Relaxed crystal structures

LiNpBi (P4/nmm), relaxed in r2SCAN:
{"group": "P4/nmm", "origin": 2, "cell": {"a": 4.389, "c": 8.19}, "sites": [["Np", "2c", 0.25, 0.25, 0.3691], ["Li", "2a", 0.75, 0.25, 0], ["Bi", "2c", 0.25, 0.25, 0.7746]]}
